Relaxed structures from a DFT study of atomic O adsorbed on Ir(111) precovered with 3.9 C per nm²

They can include metastable forms and reference structures, such as a clean host or a free molecule. Learned potentials proposed many of the starting structures, and made any amorphous part.

A slab (C4Ir96O), relaxed in rev-vdW-DF2 with the first 64 atoms held:
101
Lattice="10.9144 0 0 -5.4572 9.4522 0 0 0 25" pbc="T T F"
Ir 1.364 0.788 6
Ir 4.093 0.788 6
Ir 6.822 0.788 6
Ir 9.55 0.788 6
Ir 0 3.151 6
Ir 2.729 3.151 6
Ir 5.457 3.151 6
Ir 8.186 3.151 6
Ir -1.364 5.514 6
Ir 1.364 5.514 6
Ir 4.093 5.514 6
Ir 6.822 5.514 6
Ir -2.729 7.877 6
Ir 0 7.877 6
Ir 2.729 7.877 6
Ir 5.457 7.877 6
Ir 0 0 8.228
Ir 2.729 0 8.228
Ir 5.457 0 8.228
Ir 8.186 0 8.228
Ir -1.364 2.363 8.228
Ir 1.364 2.363 8.228
Ir 4.093 2.363 8.228
Ir 6.822 2.363 8.228
Ir -2.729 4.726 8.228
Ir 0 4.726 8.228
Ir 2.729 4.726 8.228
Ir 5.457 4.726 8.228
Ir -4.093 7.089 8.228
Ir -1.364 7.089 8.228
Ir 1.364 7.089 8.228
Ir 4.093 7.089 8.228
Ir 0 1.575 10.456
Ir 2.729 1.575 10.456
Ir 5.457 1.575 10.456
Ir 8.186 1.575 10.456
Ir -1.364 3.938 10.456
Ir 1.364 3.938 10.456
Ir 4.093 3.938 10.456
Ir 6.822 3.938 10.456
Ir -2.729 6.301 10.456
Ir 0 6.301 10.456
Ir 2.729 6.301 10.456
Ir 5.457 6.301 10.456
Ir -4.093 8.665 10.456
Ir -1.364 8.665 10.456
Ir 1.364 8.665 10.456
Ir 4.093 8.665 10.456
Ir 1.364 0.788 12.684
Ir 4.093 0.788 12.684
Ir 6.822 0.788 12.684
Ir 9.55 0.788 12.684
Ir 0 3.151 12.684
Ir 2.729 3.151 12.684
Ir 5.457 3.151 12.684
Ir 8.186 3.151 12.684
Ir -1.364 5.514 12.684
Ir 1.364 5.514 12.684
Ir 4.093 5.514 12.684
Ir 6.822 5.514 12.684
Ir -2.729 7.877 12.684
Ir 0 7.877 12.684
Ir 2.729 7.877 12.684
Ir 5.457 7.877 12.684
Ir 8.188 0.01 14.898
Ir 1.363 2.348 14.912
Ir -1.362 2.358 14.911
Ir 4.11 2.378 14.906
Ir 6.826 2.365 14.865
Ir -2.703 4.725 14.927
Ir -0.001 4.731 14.869
Ir 2.72 4.726 14.883
Ir 5.473 4.714 14.888
Ir -1.36 7.078 14.876
Ir 1.366 7.062 14.931
Ir 4.106 7.093 14.893
Ir 6.809 7.085 14.926
Ir -2.728 9.442 14.907
Ir 0.018 9.437 14.922
Ir -5.455 9.45 14.858
Ir 8.207 1.544 17.138
Ir 0.019 1.593 17.143
Ir 2.796 1.604 17.083
Ir -1.371 3.894 17.145
Ir 1.427 3.869 17.145
Ir 4.06 3.936 17.138
Ir 5.465 6.245 17.137
Ir 2.765 6.324 17.136
Ir -4.065 8.643 17.133
Ir 1.407 8.619 17.071
Ir 5.414 1.543 17.155
Ir 6.848 3.974 17.165
Ir -2.805 6.289 17.164
Ir 4.037 8.648 17.159
Ir -1.373 8.737 17.158
Ir 0.048 6.319 17.254
C 6.828 2.352 18.225
C -1.462 7.155 18.244
C 5.455 9.434 18.219
C 0.036 4.583 18.252
O 4.098 5.497 18.469

A slab (C4Ir96O), relaxed in rev-vdW-DF2 with the first 64 atoms held:
101
Lattice="10.9144 0 0 -5.4572 9.4522 0 0 0 25" pbc="T T F"
Ir 1.364 0.788 6
Ir 4.093 0.788 6
Ir 6.822 0.788 6
Ir 9.55 0.788 6
Ir 0 3.151 6
Ir 2.729 3.151 6
Ir 5.457 3.151 6
Ir 8.186 3.151 6
Ir -1.364 5.514 6
Ir 1.364 5.514 6
Ir 4.093 5.514 6
Ir 6.822 5.514 6
Ir -2.729 7.877 6
Ir 0 7.877 6
Ir 2.729 7.877 6
Ir 5.457 7.877 6
Ir 0 0 8.228
Ir 2.729 0 8.228
Ir 5.457 0 8.228
Ir 8.186 0 8.228
Ir -1.364 2.363 8.228
Ir 1.364 2.363 8.228
Ir 4.093 2.363 8.228
Ir 6.822 2.363 8.228
Ir -2.729 4.726 8.228
Ir 0 4.726 8.228
Ir 2.729 4.726 8.228
Ir 5.457 4.726 8.228
Ir -4.093 7.089 8.228
Ir -1.364 7.089 8.228
Ir 1.364 7.089 8.228
Ir 4.093 7.089 8.228
Ir 0 1.575 10.456
Ir 2.729 1.575 10.456
Ir 5.457 1.575 10.456
Ir 8.186 1.575 10.456
Ir -1.364 3.938 10.456
Ir 1.364 3.938 10.456
Ir 4.093 3.938 10.456
Ir 6.822 3.938 10.456
Ir -2.729 6.301 10.456
Ir 0 6.301 10.456
Ir 2.729 6.301 10.456
Ir 5.457 6.301 10.456
Ir -4.093 8.665 10.456
Ir -1.364 8.665 10.456
Ir 1.364 8.665 10.456
Ir 4.093 8.665 10.456
Ir 1.364 0.788 12.684
Ir 4.093 0.788 12.684
Ir 6.822 0.788 12.684
Ir 9.55 0.788 12.684
Ir 0 3.151 12.684
Ir 2.729 3.151 12.684
Ir 5.457 3.151 12.684
Ir 8.186 3.151 12.684
Ir -1.364 5.514 12.684
Ir 1.364 5.514 12.684
Ir 4.093 5.514 12.684
Ir 6.822 5.514 12.684
Ir -2.729 7.877 12.684
Ir 0 7.877 12.684
Ir 2.729 7.877 12.684
Ir 5.457 7.877 12.684
Ir 0.01 0.009 14.873
Ir 8.189 0.014 14.895
Ir -1.353 2.349 14.923
Ir 1.365 2.347 14.884
Ir 4.097 2.376 14.927
Ir 6.822 2.358 14.868
Ir -2.713 4.722 14.912
Ir -0.004 4.725 14.899
Ir 2.725 4.711 14.884
Ir 5.471 4.714 14.879
Ir -1.365 7.091 14.871
Ir 1.376 7.078 14.908
Ir 4.108 7.095 14.899
Ir 6.814 7.085 14.924
Ir -2.734 9.45 14.92
Ir 0.008 9.441 14.923
Ir 8.221 1.541 17.134
Ir -1.344 3.938 17.06
Ir 1.364 3.999 17.149
Ir 4.104 3.963 17.106
Ir 5.478 6.252 17.136
Ir -4.073 8.612 17.137
Ir 1.404 8.625 17.067
Ir 4.032 8.633 17.149
Ir 5.429 1.537 17.158
Ir 2.811 1.573 17.157
Ir 6.859 3.972 17.155
Ir -2.774 6.265 17.166
Ir 0.078 6.275 17.158
Ir 2.73 6.307 17.163
Ir -1.358 8.711 17.171
Ir -0.015 1.592 17.263
C 6.842 2.356 18.223
C -1.347 7.063 18.212
C 1.488 2.445 18.262
C 5.444 9.311 18.255
O 4.102 5.505 18.464

A slab (C4Ir96O), relaxed in rev-vdW-DF2 with the first 64 atoms held:
101
Lattice="10.9144 0 0 -5.4572 9.4522 0 0 0 25" pbc="T T F"
Ir 1.364 0.788 6
Ir 4.093 0.788 6
Ir 6.822 0.788 6
Ir 9.55 0.788 6
Ir 0 3.151 6
Ir 2.729 3.151 6
Ir 5.457 3.151 6
Ir 8.186 3.151 6
Ir -1.364 5.514 6
Ir 1.364 5.514 6
Ir 4.093 5.514 6
Ir 6.822 5.514 6
Ir -2.729 7.877 6
Ir 0 7.877 6
Ir 2.729 7.877 6
Ir 5.457 7.877 6
Ir 0 0 8.228
Ir 2.729 0 8.228
Ir 5.457 0 8.228
Ir 8.186 0 8.228
Ir -1.364 2.363 8.228
Ir 1.364 2.363 8.228
Ir 4.093 2.363 8.228
Ir 6.822 2.363 8.228
Ir -2.729 4.726 8.228
Ir 0 4.726 8.228
Ir 2.729 4.726 8.228
Ir 5.457 4.726 8.228
Ir -4.093 7.089 8.228
Ir -1.364 7.089 8.228
Ir 1.364 7.089 8.228
Ir 4.093 7.089 8.228
Ir 0 1.575 10.456
Ir 2.729 1.575 10.456
Ir 5.457 1.575 10.456
Ir 8.186 1.575 10.456
Ir -1.364 3.938 10.456
Ir 1.364 3.938 10.456
Ir 4.093 3.938 10.456
Ir 6.822 3.938 10.456
Ir -2.729 6.301 10.456
Ir 0 6.301 10.456
Ir 2.729 6.301 10.456
Ir 5.457 6.301 10.456
Ir -4.093 8.665 10.456
Ir -1.364 8.665 10.456
Ir 1.364 8.665 10.456
Ir 4.093 8.665 10.456
Ir 1.364 0.788 12.684
Ir 4.093 0.788 12.684
Ir 6.822 0.788 12.684
Ir 9.55 0.788 12.684
Ir 0 3.151 12.684
Ir 2.729 3.151 12.684
Ir 5.457 3.151 12.684
Ir 8.186 3.151 12.684
Ir -1.364 5.514 12.684
Ir 1.364 5.514 12.684
Ir 4.093 5.514 12.684
Ir 6.822 5.514 12.684
Ir -2.729 7.877 12.684
Ir 0 7.877 12.684
Ir 2.729 7.877 12.684
Ir 5.457 7.877 12.684
Ir 5.471 0.004 14.898
Ir 8.189 0 14.863
Ir -1.35 2.355 14.925
Ir 1.372 2.366 14.894
Ir 4.097 2.38 14.898
Ir 6.82 2.354 14.894
Ir -2.721 4.732 14.894
Ir 0.002 4.723 14.863
Ir 2.724 4.719 14.894
Ir 5.469 4.719 14.922
Ir -1.361 7.075 14.898
Ir 1.392 7.073 14.943
Ir 4.097 7.096 14.894
Ir 6.809 7.078 14.898
Ir -2.709 9.441 14.914
Ir 5.458 9.444 14.894
Ir 0.048 1.548 17.075
Ir 5.503 1.551 17.136
Ir 1.376 3.898 17.128
Ir 6.894 3.897 17.072
Ir -2.684 6.274 17.136
Ir 2.768 6.279 17.111
Ir -1.312 8.634 17.064
Ir 4.134 8.675 17.128
Ir 2.68 1.533 17.16
Ir 8.193 1.63 17.173
Ir -1.408 3.905 17.173
Ir 4.099 3.948 17.228
Ir 5.451 6.292 17.229
Ir 0.012 6.354 17.163
Ir 1.325 8.627 17.163
Ir -4.08 8.728 17.16
C 4.105 2.249 18.245
C 0.02 4.715 18.222
C -3.988 7.136 18.245
C 2.748 9.44 18.222
O 4.038 5.545 18.528
